Relaxed structures from a DFT study of these cases:
- an O vacancy near the interface of amorphous Al2O3 on amorphous InGa3Zn2O8
- an O vacancy with added N near the interface of amorphous Al2O3 on amorphous InGa3Zn2O8

They can include metastable forms and reference structures, such as a clean host or a free molecule. Learned potentials proposed many of the starting structures, and made any amorphous part.

A periodic cell (Al52Ga30In10NO157Zn20, charge -1), relaxed in r2SCAN:
270
Lattice="11 0 0 0 11 0 0 0 25.3497" pbc="T T T"
Ga 8.327 3.836 0.23
O 7.797 9.398 0.258
O 0.374 9.952 0.292
In 2.521 3.9 0.424
Zn 7.61 0.343 0.722
Zn 3.621 0.682 0.677
O 5.591 7.183 0.719
Ga 9.574 9.004 0.88
Ga 5.556 5.237 0.963
Ga 3.407 7.313 1.027
In 10.893 6.205 1.139
O 5.814 3.19 1.199
O 3.694 5.445 1.185
O 8.851 5.345 1.269
O 1.545 7.712 1.283
O 8.961 2.732 1.614
O 3.014 2.308 1.671
Zn 10.907 2.891 1.711
O 0.41 1.027 1.796
O 3.314 10.14 1.759
Zn 1.472 9.642 1.909
O 9.021 10.518 2.118
O 6.299 0.368 2.18
O 0.705 4.527 2.334
O 9.834 7.762 2.422
Ga 6.048 2.103 2.622
O 5.995 5.499 2.812
Zn 8.32 6.435 2.825
O 3.934 7.828 2.796
Ga 10.32 0.362 3.13
O 7.231 7.997 3.121
Zn 8.646 3.747 3.193
Ga 5.609 7.273 3.335
Ga 2.806 2.012 3.442
In 7.302 10.007 3.443
Ga 3.866 9.889 3.474
O 0.398 9.825 3.614
O 4.644 2.543 3.86
O 7.279 2.488 3.95
Zn 4.746 4.571 3.89
O 0.971 6.741 4.03
Ga 10.719 8.074 3.994
Ga 1.238 4.845 4.075
O 2.88 0.37 4.169
O 10.033 1.802 4.3
O 8.727 5.234 4.338
Zn 2.82 7.153 4.351
O 5.436 9.803 4.419
O 1.739 2.968 4.551
O 3.107 5.208 4.695
O 8.616 10.675 4.946
O 2.968 8.939 5.062
Zn 1.599 10.355 5.127
Ga 8.324 1.535 5.188
O 5.152 7.236 5.173
Ga 5.493 2.467 5.553
O 5.899 4.275 5.629
O 10.055 8.023 5.688
Zn 10.732 2.883 5.827
O 0.521 4.684 5.845
Ga 4.637 8.873 5.982
O 6.667 1.185 6.131
In 7.823 4.974 6.224
Zn 4.811 5.858 6.406
O 8.778 2.867 6.499
In 2.45 3.874 6.51
Zn 10.756 6.324 6.587
O 4.049 2.441 6.732
In 9.119 9.589 6.699
O 0.555 10.31 6.697
O 4.548 10.462 7.015
O 7.087 9.175 7.229
O 0.977 2.447 7.435
Ga 6.328 10.835 7.375
O 9.194 5.754 7.503
O 1.329 7.052 7.507
Zn 1.549 0.586 7.739
O 6.318 6.022 7.656
O 3.647 5.096 7.752
O 4.221 8.057 7.801
Ga 0.85 8.752 7.761
O 8.847 0.264 8.083
Ga 4.451 1.925 8.443
In 8.046 2.227 8.468
O 10.122 8.891 8.505
O 6.13 1.171 8.71
Zn 2.891 6.712 8.704
Ga 3.872 9.789 8.69
In 6.186 7.832 8.781
O 3.156 0.749 8.903
Ga 5.447 4.838 8.932
O 2.031 9.546 8.884
O 7.13 4.001 9.076
Ga 0.377 2.734 9.191
Zn 8.783 5.133 9.259
O 9.662 3.231 9.533
O 0.244 0.883 9.726
O 4.509 3.3 9.66
O 5.486 9.699 9.666
O 1.612 3.955 9.822
Ga 9.594 10.928 9.782
Ga 9.518 7.913 9.931
O 4.865 6.303 9.965
O 7.791 7.336 9.99
Zn 1.899 0.04 10.35
O 10.068 6.236 10.392
Zn 6.313 0.244 10.563
O 8.218 1.008 10.568
O 2.117 6.927 10.629
Ga 3.087 3.349 10.813
O 9.802 9.482 11.006
In 0.753 5.394 11.192
O 2.996 9.81 11.305
O 2.458 1.751 11.501
In 9.168 2.6 11.663
Zn 7.858 6.316 11.731
Ga 4.441 6.373 11.76
Ga 2.203 8.299 11.89
O 5.321 1.037 12.047
O 3.535 4.678 12.036
O 0.005 3.538 12.069
O 8.206 4.462 12.124
O 6.09 6.902 12.411
Zn 3.673 0.183 12.497
O 10.292 1.054 12.809
Ga 1.066 1.553 12.762
Ga 9.863 9.122 12.854
O 3.51 7.489 12.97
O 8.521 7.837 12.977
O 0.644 8.349 12.996
O 0.672 5.663 13.296
Ga 6.193 1.873 13.39
O 1.97 0.06 13.479
Ga 6.756 8.246 13.529
O 8.037 2.119 13.611
O 5.995 3.685 13.663
Al 0.17 4.075 13.843
Zn 4.112 4.135 13.758
Al 7.838 4.1 13.815
O 6.593 10.044 13.762
O 1.387 2.791 14.026
Al 0.729 7.085 14.276
O 9.726 10.031 14.448
Ga 9.46 0.949 14.572
O 9.545 4.032 14.581
O 7.514 5.619 14.776
Al 3.772 7.524 14.806
O 4.221 5.72 14.998
O 5.534 1.37 15.104
O 5.788 7.629 15.082
O 3.414 9.325 15.082
Al 2.045 10.491 15.119
O 2.123 6.842 15.27
O 10.365 7.299 15.338
Al 6.502 10.853 15.298
O 3.329 3.448 15.503
Al 5.896 5.805 15.607
Al 8.798 6.511 15.709
Al 1.525 2.527 15.801
O 0.86 4.317 15.838
Al 2.561 5.157 15.842
O 8.089 0.39 15.901
O 10.577 1.921 15.869
O 2.346 0.968 16.028
Al 9.989 9.013 15.961
O 0.727 9.675 16.024
O 8.299 8.229 16.081
Al 4.835 2.712 16.151
Al 9.856 3.58 16.365
O 5.863 4.142 16.463
O 5.784 9.818 16.503
Al 6.631 8.229 16.733
Al 4.119 9.378 16.729
O 8.159 2.889 16.947
O 9.046 5.201 16.913
O 4.115 7.665 17.008
O 6.738 6.389 17.164
Al 7.378 4.443 17.352
Al 8.047 1.226 17.468
O 4.404 1.967 17.649
O 2.659 5.32 17.59
O 2.973 10.222 17.641
O 1.644 2.597 17.746
Al 1.224 9.653 17.756
Al 2.778 1.052 17.902
Al 2.943 6.994 18.138
O 10.272 9.149 18.076
O 10.42 3.497 18.169
O 1.487 7.984 18.212
O 6.624 0.629 18.32
Al 1.283 4.361 18.334
O 9.457 0.842 18.465
Al 0.02 1.829 18.509
O 6.931 8.557 18.459
O 0.996 0.244 18.558
O 0.213 5.762 18.555
Al 9.557 5.087 18.932
Al 7.336 6.854 18.927
Al 10.843 7.465 18.934
O 7.603 4.809 19.07
O 9.086 6.896 19.06
Al 5.234 1.578 19.202
Al 9.552 10.276 19.334
Al 6.465 10.075 19.395
O 4.801 9.374 19.634
O 3.491 0.97 19.655
O 3.538 6.816 19.768
O 6.064 2.931 20.113
O 1.959 4.27 20.059
O 6.04 6.459 20.076
O 0.564 1.927 20.221
O 8.06 10.11 20.213
Al 1.08 0.181 20.468
Al 6.228 4.719 20.52
O 5.805 0.485 20.612
O 9.883 4.715 20.643
Al 4.985 7.853 20.632
O 2.197 9.772 20.57
O 0.278 7.529 20.652
Al 3.872 10.503 20.664
Al 3.017 5.516 20.818
O 10.54 10.347 20.756
Al 1.373 3.057 21.241
O 4.448 4.613 21.363
Al 6.665 1.84 21.479
Al 0.109 5.867 21.519
Al 1.811 8.186 21.533
O 6.34 8.622 21.564
O 1.867 6.263 21.92
O 3.671 8.211 21.882
Al 7.708 9.583 21.88
O 8.343 2.361 21.974
O 7.262 4.894 22.019
O 2.765 2.487 22.235
Al 8.974 4.276 22.153
O 1.099 0.447 22.258
O 0.455 3.979 22.392
O 4.004 10.958 22.466
Al 10.716 10.191 22.594
Al 4.211 3.421 22.656
O 9.795 6.053 22.698
O 9.187 9.061 22.689
O 7.186 0.107 22.841
O 5.702 2.483 22.827
Al 2.574 0.859 23.03
O 0.936 8.879 23.018
Al 8.532 1.352 23.448
Al 6.628 5.775 23.437
O 5.041 6.374 23.399
Al 4.246 7.893 23.496
Al 5.456 10.802 23.523
Al 9.303 7.478 23.571
O 10.028 0.471 23.865
O 9.315 3.818 23.958
O 7.601 7.138 24.017
Al 0.085 3.943 24.08
O 5.418 9.138 24.128
O 4.101 3.494 24.417
O 2.196 0.635 24.691
O 2.924 7.983 24.653
O 7.59 1.935 24.848
Al 5.757 2.614 24.753
O 6.669 4.575 24.805
Al 1.087 8.392 24.794
O 5.184 0.879 24.888
O 1.005 5.128 24.978
N 10.327 7.687 25.04
O 0.518 2.584 25.104
Al 6.622 8.214 25.07
Al 0.489 0.755 25.268

A periodic cell (Al52Ga30In10NO157Zn20, charge +1), relaxed in r2SCAN:
270
Lattice="11 0 0 0 11 0 0 0 25.3497" pbc="T T T"
Ga 8.434 4.004 0.205
O 7.66 9.342 0.313
O 10.704 9.337 0.32
In 2.495 3.969 0.378
Zn 7.224 0.284 0.699
Zn 3.522 0.728 0.684
O 5.615 7.069 0.672
Ga 5.576 5.147 1.002
Ga 3.571 7.25 0.988
O 5.758 3.164 1.201
O 8.981 5.545 1.171
O 1.693 7.654 1.157
O 3.726 5.375 1.274
Ga 9.154 9.088 1.328
O 0.155 0.971 1.449
In 10.996 6.343 1.465
O 8.973 2.895 1.573
Zn 1.312 9.549 1.572
O 2.868 2.324 1.662
Zn 10.9 2.942 1.679
O 3.123 10.143 1.67
O 6.052 0.339 2.256
O 0.812 4.5 2.283
O 8.748 10.665 2.26
O 9.713 7.797 2.538
Ga 5.976 2.107 2.648
O 3.969 7.868 2.738
O 6.046 5.547 2.838
Zn 8.211 6.377 2.855
Ga 10.25 0.433 3.009
O 7.21 8.09 3.116
Zn 8.673 3.674 3.278
Ga 5.608 7.332 3.398
Ga 3.729 9.881 3.378
Ga 2.795 2.057 3.453
O 0.32 9.892 3.459
In 7.123 10.104 3.638
O 0.867 6.744 3.753
O 7.274 2.439 3.9
O 4.599 2.606 3.87
Zn 4.742 4.635 3.906
O 2.825 0.387 4.11
Ga 1.248 4.821 4.069
Ga 10.706 8.167 4.054
O 9.999 1.866 4.189
Zn 2.746 7.153 4.204
O 8.689 5.214 4.349
O 5.25 9.769 4.426
O 1.707 2.969 4.581
O 3.057 5.255 4.639
O 2.8 8.915 4.972
Zn 1.498 10.421 5.048
O 8.597 10.694 5.01
Ga 8.289 1.533 5.195
O 5.056 7.247 5.18
Ga 5.412 2.48 5.586
O 5.868 4.275 5.626
O 10.098 8.059 5.737
Zn 10.704 2.897 5.83
O 0.491 4.727 5.808
O 6.575 1.147 6.048
Ga 4.429 8.867 5.98
In 7.78 4.963 6.263
Zn 4.767 5.877 6.426
O 8.755 2.843 6.473
In 2.389 3.889 6.566
Zn 10.734 6.325 6.652
O 0.539 10.342 6.664
O 3.988 2.452 6.76
In 9.103 9.621 6.758
O 4.438 10.461 7.004
O 7.067 9.209 7.234
Ga 6.223 10.825 7.332
O 0.927 2.465 7.441
O 9.172 5.734 7.508
O 1.328 7.07 7.481
O 6.287 6.045 7.642
Ga 0.834 8.771 7.728
Zn 1.522 0.59 7.77
O 3.611 5.107 7.753
O 4.161 8.067 7.799
O 8.906 0.294 8.105
Ga 4.431 1.945 8.473
In 8.04 2.206 8.486
O 10.118 8.881 8.505
O 6.112 1.168 8.667
Zn 2.868 6.726 8.718
Ga 3.821 9.804 8.719
In 6.167 7.851 8.776
O 3.137 0.778 8.942
Ga 5.443 4.854 8.941
O 1.978 9.601 8.867
O 7.122 4.006 8.996
Ga 0.359 2.749 9.224
Zn 8.775 5.131 9.28
O 9.634 3.233 9.53
O 5.458 9.709 9.641
O 4.517 3.322 9.677
O 0.245 0.908 9.76
O 1.629 3.966 9.8
Ga 9.608 10.935 9.81
Ga 9.505 7.92 9.94
O 4.864 6.318 9.964
O 7.78 7.326 9.976
Zn 1.891 0.078 10.397
O 10.064 6.239 10.384
Zn 6.299 0.232 10.554
O 8.199 0.995 10.57
O 2.112 6.957 10.613
Ga 3.088 3.364 10.829
O 9.81 9.482 11.014
In 0.771 5.423 11.158
O 2.998 9.818 11.295
O 2.47 1.781 11.555
In 9.149 2.568 11.666
Zn 7.876 6.304 11.741
Ga 4.466 6.372 11.772
Ga 2.221 8.305 11.903
O 5.333 1.021 12.048
O 0.005 3.525 11.968
O 3.536 4.693 12.045
O 8.236 4.447 12.144
O 6.113 6.889 12.417
Zn 3.693 0.169 12.515
O 10.316 1.086 12.842
Ga 1.098 1.563 12.827
Ga 9.881 9.099 12.861
O 3.524 7.483 12.975
O 8.54 7.819 12.972
O 0.665 8.332 13.006
O 0.642 5.641 13.279
Ga 6.202 1.851 13.4
O 1.992 0.066 13.503
Ga 6.779 8.231 13.541
O 8.047 2.106 13.627
O 6.006 3.666 13.659
Al 0.074 4.05 13.681
Zn 4.132 4.132 13.762
Al 7.845 4.074 13.833
O 6.613 10.028 13.772
O 1.307 2.861 14.086
Al 0.743 7.051 14.275
O 9.749 10.018 14.446
Ga 9.475 0.936 14.599
O 9.576 4.017 14.601
O 7.537 5.589 14.794
Al 3.786 7.495 14.822
O 4.252 5.697 15.012
O 5.551 1.347 15.112
O 5.819 7.605 15.091
O 3.417 9.301 15.082
Al 2.05 10.469 15.139
O 2.135 6.776 15.262
O 10.386 7.271 15.338
Al 6.525 10.836 15.309
O 3.335 3.42 15.502
Al 5.922 5.777 15.625
Al 8.826 6.476 15.725
O 8.115 0.357 15.921
O 10.589 1.892 15.909
Al 1.49 2.498 15.855
Al 2.602 5.116 15.879
Al 10.004 8.986 15.95
O 2.345 0.95 16.04
O 0.732 9.649 16.044
O 8.325 8.201 16.085
Al 4.845 2.687 16.159
O 0.896 4.266 16.158
Al 9.909 3.567 16.408
O 5.888 4.109 16.478
O 5.805 9.801 16.517
Al 6.654 8.206 16.73
Al 4.135 9.367 16.721
O 8.196 2.854 16.949
O 9.08 5.175 16.935
O 4.138 7.651 16.988
O 6.77 6.358 17.18
Al 7.417 4.4 17.355
Al 8.091 1.198 17.487
O 2.739 5.304 17.619
O 2.979 10.188 17.647
O 4.417 1.927 17.655
O 1.646 2.51 17.822
Al 1.23 9.609 17.776
Al 2.789 1.012 17.92
Al 2.985 6.978 18.13
O 10.298 9.096 18.114
Al 1.285 4.333 18.223
O 1.51 7.936 18.222
O 6.659 0.602 18.344
O 10.398 3.447 18.268
O 9.477 0.801 18.517
O 6.984 8.53 18.456
O 0.999 0.185 18.614
Al 0.04 1.793 18.588
O 0.227 5.707 18.632
Al 7.376 6.826 18.915
Al 9.575 5.038 19.008
Al 10.867 7.42 18.951
O 7.641 4.733 19.086
O 9.111 6.847 19.114
Al 5.247 1.525 19.196
Al 6.518 10.047 19.372
Al 9.594 10.226 19.366
O 4.869 9.334 19.63
O 3.524 0.91 19.672
O 3.601 6.802 19.752
O 1.995 4.233 20.012
O 6.088 2.867 20.123
O 6.092 6.406 20.064
O 8.091 10.063 20.245
O 0.575 1.868 20.318
Al 1.111 0.113 20.488
Al 6.253 4.668 20.489
O 5.817 0.416 20.639
Al 5.056 7.804 20.595
O 2.243 9.711 20.564
Al 3.076 5.459 20.74
O 0.32 7.473 20.672
Al 3.918 10.437 20.672
O 9.83 4.757 20.803
O 10.583 10.254 20.799
Al 1.441 3.058 21.224
O 4.486 4.554 21.331
Al 6.627 1.774 21.474
Al 0.212 5.836 21.538
Al 1.905 8.12 21.482
O 6.403 8.515 21.61
O 3.76 8.206 21.837
O 1.999 6.248 21.895
Al 7.749 9.511 21.893
O 8.335 2.189 21.987
O 7.308 4.772 21.996
Al 8.884 3.932 22.069
O 2.801 2.427 22.229
O 1.16 0.293 22.295
O 0.617 4.069 22.375
O 4.021 10.905 22.504
Al 4.232 3.393 22.646
Al 10.85 10.05 22.619
O 5.713 2.428 22.849
O 9.253 9.073 22.765
O 7.193 10.982 22.91
Al 2.603 0.822 23.032
O 10.335 6.18 23.079
O 1.037 8.662 23.052
O 5.237 6.314 23.299
Al 6.789 5.692 23.42
Al 4.392 7.787 23.383
Al 8.485 1.195 23.499
Al 5.454 10.727 23.548
Al 9.446 7.565 23.685
O 10.103 0.556 23.884
O 9.311 3.931 23.863
Al 0.034 4.518 23.95
O 7.763 7.068 24.039
O 5.437 9.06 24.134
O 4.116 3.498 24.411
Al 1.325 7.5 24.532
O 3.114 7.619 24.544
O 2.062 0.738 24.685
Al 5.778 2.583 24.757
O 6.738 4.54 24.835
O 5.172 0.818 24.929
O 7.57 1.854 24.862
O 1.108 5.597 24.917
Al 0.391 1.21 25.017
O 0.559 3.04 25.031
Al 6.627 8.089 25.02
N 10.523 7.888 25.169

A periodic cell (Al52Ga30In10NO157Zn20, charge +1), relaxed in r2SCAN:
270
Lattice="11 0 0 0 11 0 0 0 25.3497" pbc="T T T"
Ga 8.437 4.113 0.2
O 7.558 9.324 0.345
In 2.453 3.954 0.366
Zn 7.217 0.249 0.644
Zn 3.5 0.741 0.68
O 5.562 7.097 0.696
Ga 5.524 5.153 0.983
Ga 3.525 7.269 0.987
O 9.012 5.678 1.089
O 5.724 3.165 1.191
O 3.676 5.396 1.246
O 1.631 7.707 1.196
Ga 9.094 8.879 1.265
O 0.156 0.939 1.465
O 8.956 2.984 1.549
In 0.067 6.29 1.489
Zn 10.896 2.902 1.649
O 2.844 2.328 1.67
Zn 1.335 9.651 1.699
O 3.18 10.139 1.67
O 6.131 0.347 2.245
O 8.85 10.506 2.182
O 0.749 4.445 2.375
Ga 6.008 2.112 2.629
O 9.782 7.727 2.585
O 3.956 7.859 2.742
O 6.045 5.521 2.808
Zn 8.258 6.335 2.869
Ga 10.248 0.37 3.015
O 7.244 8.048 3.063
Zn 8.717 3.636 3.31
Ga 5.623 7.313 3.33
Ga 3.775 9.867 3.381
Ga 2.81 2.054 3.463
O 0.366 9.87 3.493
In 7.182 10.065 3.575
O 0.947 6.721 3.797
O 7.289 2.426 3.905
O 4.624 2.582 3.865
Zn 4.78 4.611 3.918
O 2.853 0.371 4.096
Ga 1.27 4.799 4.114
Ga 10.77 8.128 4.08
O 10.002 1.844 4.153
Zn 2.812 7.128 4.262
O 8.712 5.189 4.362
O 5.313 9.758 4.402
O 1.727 2.932 4.626
O 3.095 5.212 4.671
O 2.855 8.915 4.988
O 8.636 10.672 4.965
O 5.086 7.231 5.136
Zn 1.559 10.417 5.079
Ga 8.311 1.51 5.19
Ga 5.446 2.456 5.58
O 5.899 4.253 5.627
Zn 10.745 2.863 5.822
O 0.521 4.704 5.847
O 10.153 8.045 5.761
Ga 4.5 8.861 5.965
O 6.621 1.139 6.067
In 7.802 4.945 6.28
Zn 4.796 5.873 6.403
O 8.801 2.821 6.461
In 2.424 3.862 6.589
Zn 10.768 6.3 6.688
In 9.129 9.607 6.742
O 0.557 10.333 6.665
O 4.027 2.434 6.763
O 4.484 10.457 6.989
O 7.095 9.191 7.219
Ga 6.265 10.813 7.349
O 0.951 2.445 7.453
O 9.19 5.729 7.518
O 1.36 7.058 7.501
O 6.307 6.049 7.624
Ga 0.852 8.758 7.727
Zn 1.533 0.576 7.786
O 3.656 5.097 7.751
O 4.198 8.062 7.777
O 8.907 0.277 8.092
Ga 4.46 1.932 8.478
In 8.058 2.197 8.469
O 10.138 8.882 8.507
O 6.137 1.157 8.677
Zn 2.911 6.725 8.717
Ga 3.848 9.799 8.696
In 6.19 7.839 8.772
O 3.166 0.76 8.94
O 7.13 4.001 8.947
Ga 5.446 4.847 8.915
O 2.005 9.589 8.86
Ga 0.367 2.744 9.227
Zn 8.785 5.131 9.291
O 9.639 3.225 9.525
O 5.482 9.7 9.628
O 4.534 3.312 9.68
O 0.255 0.894 9.752
O 1.641 3.961 9.79
Ga 9.614 10.925 9.801
O 4.872 6.312 9.947
Ga 9.525 7.908 9.936
O 7.805 7.293 9.963
Zn 1.909 0.074 10.393
O 10.111 6.237 10.362
Zn 6.307 0.228 10.561
O 8.209 0.99 10.56
O 2.17 6.953 10.633
Ga 3.098 3.356 10.821
O 9.801 9.475 11.01
In 0.805 5.423 11.157
O 3.006 9.82 11.303
O 2.463 1.782 11.547
In 9.139 2.574 11.658
Zn 7.837 6.313 11.741
Ga 4.421 6.392 11.748
Ga 2.213 8.32 11.916
O 5.322 1.03 12.037
O 10.998 3.533 11.958
O 3.512 4.7 12.033
O 8.217 4.458 12.125
O 6.075 6.915 12.391
Zn 3.685 0.175 12.525
O 10.299 1.098 12.836
Ga 1.082 1.574 12.815
Ga 9.856 9.103 12.857
O 3.504 7.49 12.989
O 8.508 7.83 12.966
O 0.645 8.34 12.998
O 0.638 5.649 13.273
Ga 6.18 1.871 13.39
O 1.971 0.075 13.494
Ga 6.743 8.245 13.528
O 8.026 2.122 13.613
O 5.984 3.684 13.643
Al 0.058 4.061 13.673
Al 7.825 4.09 13.818
Zn 4.11 4.154 13.755
O 6.58 10.042 13.761
O 1.286 2.868 14.077
Al 0.723 7.061 14.269
O 9.723 10.031 14.436
Ga 9.452 0.951 14.59
O 9.554 4.038 14.584
O 7.51 5.605 14.776
Al 3.762 7.51 14.833
O 4.225 5.71 15.013
O 5.522 1.365 15.099
O 5.794 7.617 15.083
O 3.39 9.321 15.077
Al 2.021 10.483 15.133
O 2.107 6.793 15.267
O 10.358 7.288 15.321
Al 6.495 10.852 15.297
O 3.307 3.436 15.492
Al 5.897 5.787 15.616
Al 8.799 6.492 15.707
Al 1.458 2.513 15.846
O 8.085 0.375 15.907
O 10.559 1.913 15.899
Al 2.571 5.128 15.871
Al 9.977 9 15.941
O 2.312 0.966 16.032
O 0.703 9.664 16.038
O 0.862 4.284 16.139
O 8.298 8.214 16.077
Al 4.815 2.703 16.15
Al 9.884 3.592 16.397
O 5.864 4.121 16.47
O 5.776 9.817 16.507
Al 6.626 8.22 16.715
Al 4.105 9.39 16.717
O 8.171 2.876 16.933
O 9.051 5.195 16.92
O 4.102 7.671 16.971
O 6.738 6.371 17.172
Al 7.393 4.419 17.349
Al 8.058 1.222 17.47
O 4.378 1.946 17.644
O 2.705 5.32 17.61
O 2.945 10.207 17.641
O 1.61 2.532 17.808
Al 1.196 9.629 17.772
Al 2.751 1.033 17.91
Al 2.95 6.995 18.114
O 10.266 9.117 18.106
Al 1.258 4.351 18.226
O 1.477 7.956 18.223
O 6.622 0.632 18.324
O 10.366 3.473 18.265
O 6.942 8.546 18.442
O 9.443 0.827 18.5
O 0.965 0.212 18.604
Al 0.005 1.819 18.579
O 0.2 5.726 18.634
Al 7.342 6.845 18.904
Al 10.831 7.437 18.948
Al 9.549 5.059 19.017
O 7.615 4.746 19.084
O 9.076 6.865 19.099
Al 5.206 1.551 19.185
Al 6.475 10.071 19.345
Al 9.556 10.253 19.349
O 4.826 9.357 19.61
O 3.48 0.936 19.662
O 3.582 6.816 19.728
O 1.985 4.237 20.001
O 6.038 2.895 20.121
O 6.061 6.426 20.056
O 8.047 10.087 20.216
O 0.543 1.904 20.308
Al 1.078 0.149 20.477
Al 6.219 4.692 20.488
O 5.777 0.44 20.616
Al 5.014 7.826 20.574
O 2.197 9.736 20.556
Al 3.045 5.479 20.723
O 0.258 7.503 20.671
Al 3.874 10.46 20.653
O 9.797 4.796 20.82
O 10.539 10.311 20.782
Al 1.407 3.09 21.228
O 4.462 4.604 21.357
Al 6.589 1.79 21.463
Al 1.847 8.135 21.461
Al 0.175 5.879 21.578
O 6.358 8.534 21.588
O 3.71 8.22 21.819
O 1.965 6.277 21.852
Al 7.698 9.537 21.861
O 8.294 2.227 21.972
O 7.262 4.811 22.003
Al 8.84 3.968 22.072
O 2.772 2.458 22.233
O 1.122 0.341 22.285
O 0.598 4.11 22.389
O 3.981 10.929 22.481
Al 4.205 3.417 22.649
Al 10.78 10.126 22.599
O 9.203 9.11 22.715
O 5.682 2.443 22.844
O 7.147 0.016 22.871
Al 2.571 0.85 23.024
O 0.948 8.707 22.996
O 10.321 6.231 23.126
Al 6.759 5.739 23.426
O 5.209 6.395 23.392
Al 4.319 7.848 23.382
Al 8.441 1.226 23.477
Al 5.414 10.762 23.524
Al 9.437 7.636 23.666
O 10.043 0.553 23.847
O 9.277 3.957 23.854
Al 0.009 4.513 23.98
O 7.755 7.109 24.042
O 5.395 9.1 24.103
O 4.1 3.519 24.415
O 3.045 7.812 24.578
O 2.05 0.711 24.68
Al 1.284 8.064 24.678
Al 5.757 2.582 24.758
O 6.723 4.585 24.845
O 5.133 0.832 24.917
O 7.534 1.843 24.854
Al 0.356 1.13 25.012
O 0.506 2.957 25.009
Al 6.548 8.094 24.989
O 1.028 5.495 25.062
N 10.319 8.227 25.268
O 0.233 9.502 25.313
